Relaxed structures: amorphous Ti38Zr34Ta28 oxide

A learned potential made each cell by melting and quenching, and DFT then relaxed it at 0 K.

A cell of the glass, with its volume free (O66Ta8Ti12Zr11), relaxed in r2SCAN+rVV10:
97
Lattice="10.3839 0 0 0 10.3839 0 0 0 10.3839" pbc="T T T"
O 0.793 3.426 0.098
Ti 4.386 6.041 0.062
O 8.704 7.46 0.279
Ti 3.911 2.428 0.444
O 4.76 0.706 0.511
Ti 8.981 3.695 0.737
Zr 0.508 1.399 0.816
O 10.183 5.551 0.802
Ta 8.661 9.249 0.802
O 2.386 6.548 1.08
O 6.984 10.28 1.149
Ta 1.582 4.858 1.312
O 5.044 3.239 1.46
O 7.859 5.243 1.512
Ti 2.224 8.459 1.494
O 2.493 2.057 1.583
O 7.619 2.784 1.784
O 4.984 5.919 1.835
O 0.121 8.308 1.861
O 1.611 10.219 1.922
O 9.448 0.345 2.155
O 10.08 2.925 2.193
O 4.017 8.527 2.159
Zr 9.251 6.633 2.394
Zr 5.322 10.094 2.411
Zr 6.396 4.361 2.5
O 8.032 8.375 2.521
O 2.674 4.205 2.695
O 0.579 5.589 3.153
O 4.263 1.229 3.302
Zr 8.531 1.969 3.44
Ti 4.858 7.027 3.377
Ta 0.421 9.753 3.443
Ta 2.67 2.48 3.534
O 1.934 8.314 3.529
O 6.752 0.578 3.829
O 5.817 8.568 3.831
O 1.252 1.288 3.982
O 8.642 5.286 3.999
O 6.168 5.845 3.965
O 6.842 3.114 4.27
O 9.822 8.071 4.333
O 3.593 6.309 4.499
O 9.271 0.257 4.577
O 4.195 3.219 4.618
Zr 7.789 8.981 4.6
Ti 5.51 1.729 4.831
O 9.672 2.912 4.88
O 1.797 3.738 4.937
Ta 10.378 4.736 4.87
Ti 1.476 7.915 5.198
O 1.069 9.695 5.375
Ti 3.539 4.777 5.502
O 4.386 0.251 5.581
Zr 7.371 5.362 5.711
O 1.194 6.064 5.834
O 7.376 7.4 5.839
Zr 0.114 1.252 6.161
O 5.268 4.948 6.301
O 9.334 5.252 6.366
O 7.267 9.816 6.365
O 2.662 7.825 6.586
O 5.389 2.146 6.653
O 2.267 1.793 6.838
O 8.555 1.502 6.949
Ta 3.884 0.886 7.238
O 7.388 3.925 7.286
O 2.946 4.622 7.302
O 5.23 7.832 7.514
Ta 6.947 8.512 7.647
O 0.094 10.231 7.593
O 0.064 2.812 7.658
Ta 1.903 6.441 7.702
Zr 5.539 3.772 7.997
O 2.896 9.813 7.98
O 7.967 7.012 8.187
Ti 8.577 2.651 8.255
O 5.32 10.168 8.432
O 0.627 7.658 8.499
Zr 1.79 3.222 8.573
O 0.816 5.134 8.605
O 3.954 2.423 8.816
O 3.321 6.709 8.935
Ti 4.1 8.479 8.875
Ti 1.143 9.786 8.892
O 6.685 2.188 9.119
Zr 9.459 6.221 9.184
O 7.636 9.524 9.317
O 8.67 4.388 9.407
O 1.625 1.214 9.484
O 5.535 5.072 9.544
Ti 6.346 0.554 9.79
O 9.119 2.012 10.112
O 5.087 7.844 10.227
O 2.525 8.893 10.169
O 10.206 9.93 10.244
O 3.056 4.33 10.377

A cell of the glass, with its volume free (O69Ta10Ti12Zr10), relaxed in r2SCAN+rVV10:
101
Lattice="10.8448 0 0 0 10.8448 0 0 0 10.8448" pbc="T T T"
Zr 2.61 1.694 0.18
O 8.212 10.351 0.375
O 0.119 4.475 0.544
Ta 1.65 9.121 0.46
O 7.354 5.648 0.586
O 9.123 7.743 0.559
O 5.251 9.946 0.552
O 2.916 3.875 0.703
O 9.378 1.985 0.816
Zr 4.759 7.882 0.846
O 2.674 10.632 0.955
Ti 7.624 1.35 1.196
O 5.311 4.191 1.179
O 2.793 7.848 1.203
O 0.062 10.53 1.186
O 1.275 2.161 1.6
O 0.363 8.239 1.706
Ta 9.301 9.276 1.666
O 3.996 1.762 1.772
O 7.484 3.12 1.986
Ti 4.731 10.798 2.113
Ta 10.507 1.351 2.182
Ti 0.916 4.166 2.23
O 5.651 6.72 2.25
Ta 6.89 4.847 2.322
O 6.28 0.696 2.402
O 7.583 8.884 2.43
Ti 4.025 3.49 2.543
O 8.849 0.327 2.724
O 0.555 5.836 2.803
O 4.783 9.045 2.975
O 2.485 4.101 3.194
O 8.013 6.293 3.158
O 10.546 3.091 3.271
Ti 0.459 7.492 3.45
O 5.391 4.519 3.536
O 9.865 8.819 3.595
Zr 6.459 7.942 3.675
O 0.19 0.619 4.02
O 2.025 8.149 4.132
O 3.414 10.801 4.115
O 4.288 2.572 4.279
O 7.686 4.192 4.486
Zr 9.326 10.408 4.773
Ti 8.549 5.815 4.886
O 10.276 6.598 4.98
Ta 3.414 9.083 5.028
O 7.346 9.788 5.073
Zr 0.248 2.282 5.276
Zr 5.974 3.416 5.274
Ti 3.902 1.243 5.44
O 6.064 1.342 5.443
O 4.926 7.918 5.35
O 7.308 7.006 5.525
O 0.673 4.19 5.59
O 9.227 1.418 5.824
O 2.159 1.724 5.91
O 5.033 5.064 6.234
O 4.572 10.41 6.322
O 2.08 6.261 6.351
Ti 6.454 10.662 6.383
O 10.03 9.663 6.462
O 9.085 5.078 6.654
Ta 0.199 5.684 6.673
O 2.536 9.202 6.693
Ti 6.147 7.449 7.023
O 4.258 2.261 7.127
O 6.911 3.124 7.115
Ta 3.639 5.788 7.213
O 0.221 2.142 7.364
O 6.495 9.044 7.605
O 10.683 7.324 7.65
Ti 9.359 1.451 7.785
O 7.384 0.624 7.882
O 4.45 7.294 7.882
Zr 2.239 2.452 7.957
Zr 7.843 4.511 8.213
O 0.565 4.712 8.294
O 7.062 6.417 8.3
Ta 10.189 9.041 8.281
Ti 3.432 9.964 8.306
O 3.219 4.521 8.521
Zr 5.765 2.033 8.624
O 2.413 0.582 8.739
O 9.947 0.135 8.763
O 5.054 10.839 8.826
O 9.06 2.945 8.923
O 8.546 8.617 9.036
O 6.04 3.995 9.362
O 9.166 5.46 9.522
O 3.999 2.452 9.705
O 3.12 8.984 9.734
O 1.179 2.624 9.768
Ti 10.615 3.899 9.768
O 0.552 8.939 9.751
Zr 6.779 10.025 9.763
Ta 8.008 6.875 10.197
O 6.423 8.045 10.346
O 6.697 1.348 10.424
Ta 4.363 4.434 10.384
O 4.36 6.259 10.443

A cell of the glass, with its volume free (O66Ta8Ti12Zr11), relaxed in r2SCAN+rVV10:
97
Lattice="10.6546 0 0 0 10.6546 0 0 0 10.6546" pbc="T T T"
Ti 10.079 5.362 0.055
O 1.018 6.632 0.054
O 4.158 1.733 0.233
Ti 1.566 8.416 0.367
O 3.275 8.851 0.543
Ti 7.95 10.319 0.511
O 6.823 3.19 0.614
O 3.061 4.571 0.828
O 0.654 2.008 1.098
O 8.712 6.008 1.063
O 6.656 0.696 1.241
Zr 4.515 10.504 1.196
Ti 1.423 3.58 1.374
Ta 7.182 6.967 1.489
O 7.665 8.768 1.473
O 9.308 0.106 1.697
O 0.079 4.665 1.677
Ti 0.867 0.324 1.754
O 5.633 5.907 1.925
O 2.584 0.289 1.967
O 0.805 8.811 2.05
Ta 6.552 2.422 2.338
Zr 3.779 5.324 2.587
O 2.284 6.623 2.627
O 5.345 9.393 2.685
O 4.916 1.297 2.84
O 2.566 3.459 2.985
O 7.698 3.769 3.078
O 5.205 3.69 3.15
O 7.475 6.875 3.506
Ti 0.981 7.606 3.481
O 0.373 0.782 3.592
O 7.407 1.175 3.641
Zr 9.096 10.643 3.794
O 10.285 6.374 3.852
Ti 3.779 2.421 3.967
Ti 5.98 10.335 4.038
Zr 6.634 5.074 4.1
O 10.103 8.874 4.24
O 4.737 6.311 4.33
O 7.56 9.413 4.479
O 10.554 3.23 4.684
O 2.595 1.219 4.785
O 2.23 8.051 4.825
Zr 8.76 7.655 5.044
O 5.215 1.172 5.238
Ti 10.521 5.037 5.206
O 1.613 5.273 5.225
O 4.816 9.314 5.183
O 3.906 3.591 5.344
Ta 0.664 1.603 5.364
O 8.337 5.481 5.353
Ta 3.875 7.594 5.556
O 9.655 0.712 5.767
O 6.581 3.706 5.828
Zr 3.574 0.041 6.294
O 10.337 6.906 6.344
O 1.546 0.221 6.722
Zr 2.776 4.513 6.668
Ta 6.127 2.069 6.835
O 1.338 2.864 6.811
O 3.882 6.191 6.804
Ti 8.087 4.473 6.932
O 8.248 8.431 6.947
O 6.932 0.409 7.034
O 9.93 4.352 7.056
O 3.465 8.783 7.089
O 4.194 1.74 7.249
O 7.939 2.725 7.656
Zr 8.708 10.426 7.85
O 10.493 9.263 7.925
O 7.328 5.676 7.971
O 1.492 5.844 8.012
Ti 0.258 7.293 8
O 5.828 8.085 7.969
O 10.265 1.047 8.409
Zr 0.097 3.033 8.54
Ta 7.464 7.524 8.591
O 3.29 0.006 8.706
O 3.334 3.879 8.662
Ta 1.236 10.463 8.66
O 5.772 2.537 8.77
O 1.824 8.498 9.03
O 9.575 6.724 9.106
Zr 4.204 8.628 9.126
O 1.754 1.786 9.208
Ta 3.691 2.018 9.159
O 8.182 9.229 9.447
O 8.09 1.044 9.711
Ti 7.525 2.736 9.653
O 9.118 3.854 9.741
Zr 2.613 5.542 9.738
O 4.054 6.767 9.79
O 0.922 4.116 10.063
O 5.423 9.815 10.184
O 6.753 7.07 10.292
O 0.798 10.168 10.573

A cell of the glass, with its volume free (O71Ta10Ti12Zr11), relaxed in r2SCAN+rVV10:
104
Lattice="10.8901 0 0 0 10.8901 0 0 0 10.8901" pbc="T T T"
O 1.847 0.881 0.269
O 3.49 3.042 0.331
O 8.782 7.657 0.263
Ti 6.962 8 0.41
O 4.776 0.764 0.488
O 9.48 2.273 0.598
O 5.88 6.483 0.57
O 9.152 4.637 0.888
O 3.705 9.07 0.935
O 6.366 9.75 0.889
O 9.418 10.605 0.941
Ti 9.864 6.348 1.005
O 0.717 7.837 0.999
O 0.959 3.263 1.177
Zr 4.613 4.754 1.256
O 3.189 6.373 1.445
O 7.226 1.145 1.513
O 6.349 3.811 1.506
Ti 10.703 9.436 1.47
Ti 2.438 2.22 1.626
Ti 4.559 10.448 1.825
Ta 2.461 7.99 1.91
Zr 8.032 2.959 2.077
O 1.323 9.911 2.282
O 7.215 8.086 2.418
O 3.361 0.849 2.603
Zr 7.837 10.373 2.572
O 3.457 3.68 2.688
O 10.089 6.36 2.738
O 9.675 9.106 2.924
O 9.254 1.051 3.014
O 5.15 5.62 3.31
O 5.858 10.472 3.308
O 1.299 1.671 3.406
O 3.493 9.412 3.437
O 9.923 3.554 3.659
O 2.052 7.414 3.687
Zr 6.805 6.865 3.868
Ti 2.095 10.85 3.895
O 7.829 5.063 3.962
O 7.387 2.536 4.093
Ta 10.412 1.83 4.15
Ta 4.053 4.39 4.374
Zr 9.816 5.652 4.544
O 0.333 10.49 4.615
O 8.169 10.184 4.747
O 0.875 5.079 4.926
O 8.498 7.47 4.899
Ta 9.83 9.08 4.971
Zr 4.807 9.897 4.973
O 2.835 3.096 5.188
O 10.848 7.433 5.215
O 5.758 8.029 5.157
Ti 1.736 6.901 5.347
O 3.238 5.695 5.438
O 3.108 0.091 5.487
O 5.388 3.699 5.461
Ta 7.27 3.772 5.462
O 9.478 1.485 5.763
O 5.702 0.572 6.106
O 9.109 4.468 6.284
Ta 1.802 4.118 6.381
O 6.904 5.702 6.446
Zr 7.715 0.435 6.474
O 2.341 8.178 6.531
O 0.546 2.794 6.683
O 10.013 9.472 6.775
O 7.571 2.594 6.972
Zr 6.426 7.795 7.129
O 4.703 9.315 7.065
O 1.101 5.825 7.257
O 7.481 9.504 7.338
Zr 9.667 2.573 7.621
O 3.241 4.309 7.622
Zr 4.173 0.593 7.664
Ti 8.26 5.424 7.859
O 8.413 7.193 7.917
O 4.738 6.97 8.005
Ti 3.317 8.416 7.982
O 9.063 0.663 8.115
O 2.442 1.687 8.514
O 4.823 2.357 8.553
Zr 9.266 9.098 8.592
O 2.739 10.095 8.668
O 9.548 4.291 8.87
O 5.52 10.806 8.934
O 10.694 7.577 8.981
O 6.9 5.197 9.052
Ta 1.069 6.259 9.106
Ta 3.382 3.337 9.233
O 10.765 1.978 9.443
O 1.44 4.13 9.443
O 2.572 7.285 9.36
Ti 1.441 0.426 9.531
O 6.472 7.942 9.511
Ti 5.55 6.226 9.558
O 10.765 10.262 9.682
O 7.634 1.758 9.895
O 8.027 10.137 9.936
O 4.294 4.955 10.042
Ti 9.282 0.815 10.235
Ta 6.44 0.425 10.463
Ta 10.649 3.649 10.684
O 0.279 5.614 10.812

A cell of the glass, with its volume free (O66Ta8Ti12Zr11), relaxed in r2SCAN+rVV10:
97
Lattice="10.9441 0 0 0 10.9441 0 0 0 10.9441" pbc="T T T"
O 7.788 9.865 0.051
O 2.782 7.496 0.279
O 9.676 2.289 0.396
O 1.345 3.874 0.426
O 1.396 1.382 0.485
O 7.359 1.35 0.571
Ta 7.595 7.928 0.557
Ti 6.181 10.705 0.654
O 0.662 8.814 0.79
O 3.807 2.372 0.939
Ti 8.054 3.243 0.909
O 5.706 8.673 0.92
Ti 1.436 10.439 0.91
O 10.224 10.73 1.091
Ti 0.357 2.639 1.242
O 4.297 5.948 1.205
O 7.038 6.272 1.346
O 6.191 3.604 1.46
O 8.979 8.119 1.742
Zr 3.956 8.066 1.875
O 3.034 9.899 1.891
O 5.627 0.142 2.289
Ta 5.801 5.3 2.342
Zr 5.063 2.05 2.478
O 8.715 3.734 2.502
Ti 10.409 9.031 2.489
O 0.942 10.626 2.933
O 0.586 2.361 3.066
O 5.165 7.021 3.202
O 0.361 7.625 3.252
O 3.445 1.442 3.509
O 8.778 1.413 3.544
O 4.307 3.997 3.495
O 1.374 4.829 3.542
O 6.743 4.848 3.881
O 9.719 9.869 3.892
Zr 2.65 10.569 3.977
O 6.343 2.391 4.123
Ti 8.143 2.946 4.135
Zr 2.253 3.148 4.174
O 3.587 8.693 4.247
Zr 10.529 0.766 4.286
Zr 0.223 6.114 4.462
O 7.507 7.444 4.666
O 9.376 5.283 5.057
Zr 5.511 7.765 5.068
O 1.622 1.288 5.199
Ta 5.405 3.992 5.246
O 6.013 9.865 5.272
O 1.404 9.57 5.398
O 9.484 2.689 5.67
O 5.05 5.747 5.714
O 1.853 6.406 5.83
O 3.974 2.948 5.986
O 1.561 3.792 6.021
O 10.306 7.572 5.965
Ti 2.434 8.169 6.024
O 7.133 3.762 6.135
Ti 8.436 7.344 6.149
O 10.187 0.229 6.243
Ti 8.802 4.356 6.563
O 4.148 7.985 6.711
O 8.635 9.187 6.811
Ta 6.974 10.146 6.807
O 7.687 0.899 6.931
O 6.631 7.917 6.991
Zr 10.752 9.323 6.952
O 3.251 0.041 7.231
Zr 2.339 1.961 7.186
Ta 1.594 5.106 7.46
O 8.315 5.959 7.463
Ta 9.554 1.63 7.552
O 1.637 8.386 7.619
O 10.75 5.241 7.682
O 0.462 1.714 7.858
O 9.085 3.402 8.18
Ti 5.214 8.04 8.216
O 5.685 9.965 8.24
O 2.146 3.66 8.475
O 2.414 6.255 8.869
O 10.599 9.11 8.9
Ta 3.683 10.609 9.049
O 9.21 0.644 9.136
O 3.088 1.546 9.199
O 3.784 8.657 9.189
Zr 9.312 5.655 9.33
O 5.397 6.597 9.375
Zr 1.153 8.077 9.769
O 8.156 7.274 9.891
O 3.919 4.264 10.117
O 10.875 6.524 10.073
O 2.073 10.183 10.081
Ta 3.818 6.077 10.243
O 4.918 0.161 10.433
Ti 2.751 2.842 10.561
O 8.403 4.52 10.68
Ti 9.011 0.488 10.94

A cell of the glass, with its volume free (O71Ta10Ti12Zr11), relaxed in r2SCAN+rVV10:
104
Lattice="10.9246 0 0 0 10.9246 0 0 0 10.9246" pbc="T T T"
O 1.285 4.903 0.144
Ta 9.183 6.786 0.078
O 4.774 2.313 0.317
O 0.25 9.288 0.319
O 8.895 0.522 0.387
O 7.561 5.761 0.372
O 7.494 2.901 0.642
O 2.612 8.086 0.823
Ti 4.2 9.31 0.879
O 10.422 3.442 1.207
O 8.309 8.357 1.21
Ti 9.575 9.8 1.222
O 10.542 6.768 1.31
O 5.204 7.52 1.289
O 5.267 4.904 1.613
Ta 5.634 3.094 1.881
Ti 1.043 8.164 1.918
Ti 8.354 1.752 2.101
O 2.738 4.453 2.16
Zr 3.539 6.197 2.167
O 4.403 10.418 2.247
Zr 0.757 4.607 2.421
O 6.564 1.088 2.477
O 10.545 9.251 2.721
O 8.803 10.782 2.687
O 1.52 6.596 2.795
Ti 7.226 7.791 2.778
O 7.291 3.437 2.951
O 7.254 6.064 3.068
O 9.433 2.191 3.33
O 2.113 9.033 3.267
O 4.64 2.689 3.383
O 5.968 8.851 3.581
Ta 5.71 10.701 3.618
O 1.108 3.156 3.734
O 9.874 4.777 3.752
O 4.121 6.448 4.021
O 8.455 8.27 3.989
Ta 8.062 4.725 4.237
Ta 9.373 9.899 4.397
O 7.461 10.621 4.845
O 4.564 0.377 4.938
O 10.345 0.606 5.035
Zr 10.613 2.744 4.954
Ta 1.822 8.791 5.074
O 10.843 8.909 5.24
Zr 4.742 2.656 5.413
O 6.486 3.882 5.424
O 7.912 6.094 5.555
O 3.446 4.198 5.709
O 8.829 3.493 5.778
O 1.614 6.976 5.843
Zr 3.692 6.34 5.926
O 3.545 8.647 5.909
O 1.861 10.512 5.95
O 0.599 4.519 6.103
O 6.337 1.474 6.37
O 9.127 9.935 6.604
O 3.35 1.768 6.666
Ti 7.33 10.838 6.742
O 0.625 2.086 6.805
Zr 0.092 0.129 6.986
Ta 7.402 3.018 7.021
O 5.284 6.696 6.988
O 5.672 9.987 7.019
Zr 3.688 10.623 6.993
Ti 0.682 5.906 7.144
Zr 2.198 3.39 7.187
O 8.578 1.406 7.327
Zr 7.155 6.35 7.306
O 9.931 6.711 7.337
O 5.389 3.435 7.531
O 7.624 8.245 7.643
O 2.627 5.526 7.684
Ti 9.548 8.39 7.827
O 0.396 9.094 7.971
O 7.808 4.57 8.175
O 1.963 0.135 8.489
O 3.685 9.074 8.645
O 0.789 4.389 8.652
Zr 5.809 9.007 8.848
O 7.386 10.517 8.823
O 10.198 0.239 8.913
O 4.454 0.913 8.919
O 7.022 2.284 9.066
O 3.172 3.198 9.109
Ta 5.064 2.754 9.304
O 1.406 7.095 9.34
Ta 8.602 0.943 9.441
O 6.214 7.124 9.487
O 9.345 2.78 9.645
Ti 2.283 5.551 9.631
O 9.333 8.063 9.645
Zr 1.741 9.08 9.591
Ti 2.733 1.064 9.856
O 5.936 4.412 9.999
O 9.589 5.147 10.124
Ti 7.847 4.067 10.175
O 1.209 1.99 10.374
Ta 0.099 3.514 10.357
O 3.8 5.933 10.555
O 5.524 9.694 10.703
Ti 5.634 6.142 10.911
O 2.838 10.494 10.876
